Relaxed crystal structures

In3GaSe3 (Pnnm), relaxed in r2SCAN:
{"group": "Pnnm", "cell": {"a": 15.333, "b": 12.38, "c": 4.099}, "sites": [["In", "4g", 0.7032, 0.35, 0], ["In", "4g", 0.8092, 0.5339, 0], ["In", "4g", 0.9646, 0.6494, 0], ["Ga", "4g", 0.4142, 0.3744, 0], ["Se", "4g", 0.9097, 0.8568, 0], ["Se", "4g", 0.7723, 0.1523, 0], ["Se", "4g", 0.426, 0.1547, 0]]}

InGaSe2 (I4/mcm), no spin, relaxed in r2SCAN:
{"group": "I4/mcm", "cell": {"a": 8.233, "c": 6.09}, "sites": [["In", "4c", 0, 0, 0], ["Ga", "4b", 0, 0.5, 0.25], ["Se", "8h", 0.1609, 0.6609, 0]]}

CuIn4Se6 (P1), relaxed in r2SCAN:
{"group": "P1", "cell": {"a": 9.162, "b": 9.179, "c": 9.185, "alpha": 107.34, "beta": 107.41, "gamma": 107.65}, "sites": [["In", "1a", 0.128, 0.109, 0.003], ["Cu", "1a", 0.4918, 0.2987, 0.8481], ["Cu", "1a", 0.1856, 0.531, -0.0702], ["In", "1a", 0.3182, 0.9022, 0.3937], ["In", "1a", 0.4131, 0.6053, 0.6375], ["In", "1a", 0.562, -0.013, 0.0716], ["In", "1a", 0.6156, 0.6616, 0.296], ["In", "1a", 0.7214, 0.3769, 0.5561], ["In", "1a", 0.9363, 0.4558, 0.2238], ["In", "1a", 0.0246, 0.1434, 0.4811], ["Se", "1a", 0.0748, 0.6638, 0.1154], ["Se", "1a", 0.16, 0.3474, 0.3567], ["Se", "1a", 0.241, 0.0481, 0.6277], ["Se", "1a", 0.2868, 0.7383, 0.8276], ["Se", "1a", 0.3731, 0.4128, 0.0329], ["Se", "1a", 0.4503, 0.1266, 0.2852], ["Se", "1a", 0.5658, 0.8351, 0.5463], ["Se", "1a", 0.6387, 0.5214, 0.7839], ["Se", "1a", 0.6964, 0.1945, -0.0392], ["Se", "1a", 0.7825, 0.881, 0.2016], ["Se", "1a", 0.8684, 0.6099, 0.4682], ["Se", "1a", 0.934, 0.2791, 0.7048]]}

In3GaSe3 (Pnnm), relaxed in r2SCAN:
{"group": "Pnnm", "cell": {"a": 15.525, "b": 12.343, "c": 3.987}, "sites": [["In", "4g", 0.7172, 0.3403, 0], ["In", "4g", 0.8181, 0.5297, 0], ["Ga", "4g", 0.9564, 0.6518, 0], ["In", "4g", 0.4289, 0.3927, 0], ["Se", "4g", 0.8991, 0.842, 0], ["Se", "4g", 0.7741, 0.1383, 0], ["Se", "4g", 0.4477, 0.1529, 0]]}

RbIn5Se8 (C2/m), no spin, relaxed in r2SCAN:
{"group": "C2/m", "cell": {"a": 20.451, "b": 4.027, "c": 9.883, "beta": 97.34}, "sites": [["Rb", "2b", 0, 0.5, 0], ["In", "2d", 0, 0.5, 0.5], ["In", "4i", 0.1471, 0, 0.4326], ["In", "4i", 0.2207, 0, 0.8421], ["Se", "4i", 0.0781, 0, 0.6386], ["Se", "4i", 0.5833, 0, 0.3042], ["Se", "4i", 0.7376, 0, 0.6537], ["Se", "4i", 0.6677, 0, -0.0203]]}

CuIn7Se10 (P1), relaxed in r2SCAN:
{"group": "P1", "cell": {"a": 7.133, "b": 9.125, "c": 9.193, "alpha": 106.87, "beta": 105.13, "gamma": 96.92}, "sites": [["In", "1a", 0.823, 0.055, 0.041], ["Cu", "1a", 0.6092, 0.2892, 0.7488], ["In", "1a", 0.0821, 0.3802, 0.5757], ["In", "1a", 0.5116, 0.4751, 0.3871], ["In", "1a", 0.9693, 0.5762, 0.1909], ["In", "1a", 0.4423, 0.6629, 1.0199], ["In", "1a", 0.3383, 0.8625, 0.6619], ["In", "1a", 0.7771, 0.9446, 0.461], ["Se", "1a", 0.4658, 0.1286, 0.8729], ["Se", "1a", 0.9051, 0.2058, 0.6967], ["Se", "1a", 0.3719, 0.2735, 0.4962], ["Se", "1a", 0.8156, 0.3736, 0.305], ["Se", "1a", 0.2586, 0.4518, 0.1118], ["Se", "1a", 0.7272, 0.5636, 0.9239], ["Se", "1a", 0.1555, 0.6688, 0.773], ["Se", "1a", 0.6507, 0.7548, 0.6013], ["Se", "1a", 0.0971, 0.8628, 0.3895], ["Se", "1a", 0.5297, 0.9491, 0.2055]]}

Cu3In9Se14 (P1), relaxed in r2SCAN:
{"group": "P1", "cell": {"a": 9.157, "b": 9.134, "c": 9.187, "alpha": 72.83, "beta": 84.31, "gamma": 90.26}, "sites": [["In", "1a", 0.098, 0.994, 0.1], ["Cu", "1a", 0.3798, 0.6911, 0.1686], ["Cu", "1a", 0.4512, 0.8914, 0.5034], ["Cu", "1a", 0.656, 0.4693, 0.5069], ["In", "1a", 0.2625, 0.2719, 0.5101], ["In", "1a", 0.3185, 0.4906, 0.8393], ["In", "1a", 0.5245, 0.0711, 0.8289], ["In", "1a", 0.5831, 0.2709, 0.1885], ["In", "1a", 0.7073, 0.6798, 0.8445], ["In", "1a", 0.8351, 0.0784, 0.5113], ["In", "1a", 0.9847, 0.4885, 0.1774], ["In", "1a", 0.0565, 0.6787, 0.5011], ["Se", "1a", 0.0726, 0.2156, 0.3289], ["Se", "1a", 0.1154, 0.4099, 0.6911], ["Se", "1a", 0.2023, 0.6529, 0.005], ["Se", "1a", 0.2796, 0.8333, 0.3366], ["Se", "1a", 0.3197, 0.0052, 0.6812], ["Se", "1a", 0.3863, 0.2179, 0.0139], ["Se", "1a", 0.4722, 0.4524, 0.3374], ["Se", "1a", 0.5366, 0.636, 0.649], ["Se", "1a", 0.6035, 0.8265, 0.0289], ["Se", "1a", 0.6674, 0.004, 0.3332], ["Se", "1a", 0.7464, 0.2458, 0.6806], ["Se", "1a", 0.8088, 0.4129, -0.0031], ["Se", "1a", 0.8496, 0.6412, 0.3403], ["Se", "1a", 0.947, 0.8321, 0.6903]]}

Cu3In8GaSe14 (P1), relaxed in r2SCAN:
{"group": "P1", "cell": {"a": 9.094, "b": 9.078, "c": 9.15, "alpha": 72.68, "beta": 84.29, "gamma": 90.26}, "sites": [["In", "1a", 0.1, 0.986, 0.095], ["Cu", "1a", 0.3847, 0.6846, 0.1657], ["Cu", "1a", 0.4592, 0.8835, 0.5032], ["Cu", "1a", 0.663, 0.4586, 0.5018], ["In", "1a", 0.261, 0.2609, 0.5105], ["In", "1a", 0.3243, 0.4815, 0.8381], ["In", "1a", 0.5336, 0.0625, 0.824], ["In", "1a", 0.5904, 0.2623, 0.189], ["In", "1a", 0.7141, 0.6753, 0.8405], ["Ga", "1a", 0.8394, 0.0711, 0.5079], ["In", "1a", 0.9879, 0.4764, 0.1775], ["In", "1a", 0.0618, 0.6769, 0.4969], ["Se", "1a", 0.0643, 0.1987, 0.3366], ["Se", "1a", 0.1175, 0.4053, 0.6897], ["Se", "1a", 0.2054, 0.6439, 0.0035], ["Se", "1a", 0.2876, 0.8301, 0.3323], ["Se", "1a", 0.3233, -0.0057, 0.6827], ["Se", "1a", 0.3944, 0.2074, 0.0124], ["Se", "1a", 0.4729, 0.4429, 0.3366], ["Se", "1a", 0.544, 0.6251, 0.6463], ["Se", "1a", 0.6115, 0.8189, 0.029], ["Se", "1a", 0.6827, -0.0007, 0.3427], ["Se", "1a", 0.7591, 0.2293, 0.6655], ["Se", "1a", 0.8145, 0.4047, 0.9916], ["Se", "1a", 0.8547, 0.6362, 0.335], ["Se", "1a", 0.9466, 0.8405, 0.6765]]}

Cu3In9Se14 (P1), relaxed in r2SCAN:
{"group": "P1", "cell": {"a": 9.168, "b": 9.192, "c": 10.867, "alpha": 114.99, "beta": 114.9, "gamma": 90.05}, "sites": [["In", "1a", 0.147, 0.095, 0.087], ["Cu", "1a", 0.758, 0.2581, 0.4981], ["Cu", "1a", 0.084, 0.5963, 0.1713], ["Cu", "1a", 0.4119, 0.9089, 0.8151], ["In", "1a", 0.205, 0.3263, 0.8402], ["In", "1a", 0.6869, 0.3671, 0.1524], ["In", "1a", 0.1315, 0.4697, 0.4912], ["In", "1a", 0.6454, 0.5372, 0.8473], ["In", "1a", 0.5453, 0.6515, 0.5143], ["In", "1a", 0.4736, 0.7904, 0.1456], ["In", "1a", 0.9783, 0.8747, 0.5098], ["In", "1a", 0.3571, 0.0267, 0.488], ["Se", "1a", 0.4745, 0.0874, 0.3294], ["Se", "1a", 0.9128, 0.1431, 0.6666], ["Se", "1a", 0.3907, 0.1817, -0.0107], ["Se", "1a", 0.8644, 0.2446, 0.3248], ["Se", "1a", 0.3373, 0.3388, 0.6639], ["Se", "1a", 0.8244, 0.3931, -0.0032], ["Se", "1a", 0.2549, 0.463, 0.3129], ["Se", "1a", 0.761, 0.5347, 0.6674], ["Se", "1a", 0.1782, 0.6175, -0.0019], ["Se", "1a", 0.6694, 0.6717, 0.3315], ["Se", "1a", 0.136, 0.7521, 0.6899], ["Se", "1a", 0.6133, 0.829, -0.0032], ["Se", "1a", 0.0551, 0.8712, 0.3061], ["Se", "1a", 0.5588, 0.952, 0.6903]]}

In4Se3 (Pmma), relaxed in r2SCAN:
{"group": "Pmma", "cell": {"a": 13.111, "b": 3.938, "c": 8.612}, "sites": [["In", "4i", 0.0851, 0, 0.9015], ["In", "4i", 0.1192, 0, 0.3863], ["Se", "2e", 0.25, 0, 0.0654], ["Se", "4j", 0.0698, 0.5, 0.6908]]}

In4Se3 (Pnma), relaxed in r2SCAN:
{"group": "Pnma", "cell": {"a": 17.791, "b": 4.027, "c": 12.438}, "sites": [["In", "4c", 0.7032, 0.25, 0.3603], ["In", "4c", 0.7773, 0.25, 0.5602], ["In", "4c", 0.9292, 0.25, 0.6112], ["In", "4c", 0.4657, 0.25, 0.3655], ["Se", "4c", 0.8952, 0.25, 0.8402], ["Se", "4c", 0.7833, 0.25, 0.1766], ["Se", "4c", 0.4755, 0.25, 0.1322]]}
